Relaxed structures: InAs/In0.1875Al0.8125As0.1875Sb0.8125 on In0.875Al0.125As(001)

Each layer is strained to the substrate's lattice, and an alloy is one quasirandom cell.

A superlattice of the two layers (Al19As28In29Sb20), relaxed in r2SCAN:
96
Lattice="8.5334 0 0 0 8.5334 0 0 0 37.1388" pbc="T T T"
In 0.015 0.096 0.725
In 0.017 4.164 0.722
In 4.252 0.018 0.796
In 4.247 4.24 0.832
As 2.113 0.036 2.317
As 6.419 0.02 2.28
As 2.102 4.231 2.33
As 6.428 4.246 2.288
In 6.401 2.131 3.85
In 2.108 6.404 3.818
In 6.426 6.402 3.807
In 2.131 2.13 3.892
As 4.27 6.4 5.331
As 4.277 2.133 5.394
As 8.522 2.133 5.399
As 8.53 6.401 5.378
In 4.269 4.283 6.904
In 8.53 4.272 6.919
In 4.269 8.517 6.903
In 8.53 8.529 6.918
As 2.136 4.271 8.446
As 6.397 4.272 8.449
As 2.135 8.531 8.442
As 6.398 8.53 8.444
In 2.131 2.132 9.98
In 6.401 2.132 9.977
In 2.129 6.404 9.983
In 6.404 6.404 9.979
As 4.268 2.125 11.509
As 8.531 2.135 11.526
As 4.27 6.414 11.501
As 8.529 6.403 11.52
In 4.274 4.274 13.014
In 8.524 4.274 13.062
In 4.272 8.531 13.055
In 8.526 8.53 13.063
As 2.157 4.288 14.551
As 6.373 4.277 14.585
As 2.136 8.52 14.585
As 6.395 8.529 14.611
In 6.379 2.146 16.123
In 2.151 2.151 16.063
In 2.164 6.39 16.128
In 6.367 6.394 16.15
As 0.027 2.225 17.595
As 0.009 6.312 17.63
As 4.233 2.126 17.674
As 4.255 6.417 17.761
In 0.044 0.011 19.05
Al 4.243 4.232 19.007
Al 0.025 4.257 18.987
Al 4.227 0.046 19.058
Sb 6.405 4.166 20.506
Sb 6.325 0.13 20.634
Sb 2.132 4.25 20.606
Sb 2.213 0.027 20.788
Al 2.178 6.338 22.227
In 6.34 6.376 22.156
Al 2.049 2.209 22.303
Al 6.483 2.192 22.258
As 8.51 2.265 23.692
Sb 4.289 2.178 23.777
Sb 0.048 6.288 23.753
Sb 4.207 6.368 23.923
In 0.005 0.104 25.217
Al 8.442 4.16 25.311
Al 4.263 0.056 25.355
Al 4.377 4.216 25.45
Sb 2.111 4.216 26.833
As 6.441 4.214 26.835
Sb 6.361 0.027 26.938
Sb 2.174 0.05 26.951
Al 6.394 6.253 28.283
Al 6.477 2.259 28.393
Al 2.155 6.361 28.378
Al 2.042 2.179 28.492
As 8.51 2.244 29.824
Sb 8.514 6.287 29.848
Sb 4.276 2.174 29.92
Sb 4.3 6.355 29.959
In 8.517 0.094 31.359
Al 0.013 4.143 31.391
Al 4.274 0.033 31.471
Al 4.253 4.227 31.557
Sb 6.454 4.128 33.002
Sb 2.174 0.034 33.085
Sb 6.349 0.132 33.069
Sb 2.078 4.212 33.065
Al 2.117 6.386 34.581
In 6.406 6.379 34.601
Al 2.032 2.129 34.72
Al 6.512 2.151 34.751
As 0.012 2.125 36.163
Sb 4.266 2.148 36.165
Sb 0.088 6.398 36.232
Sb 4.17 6.377 36.222
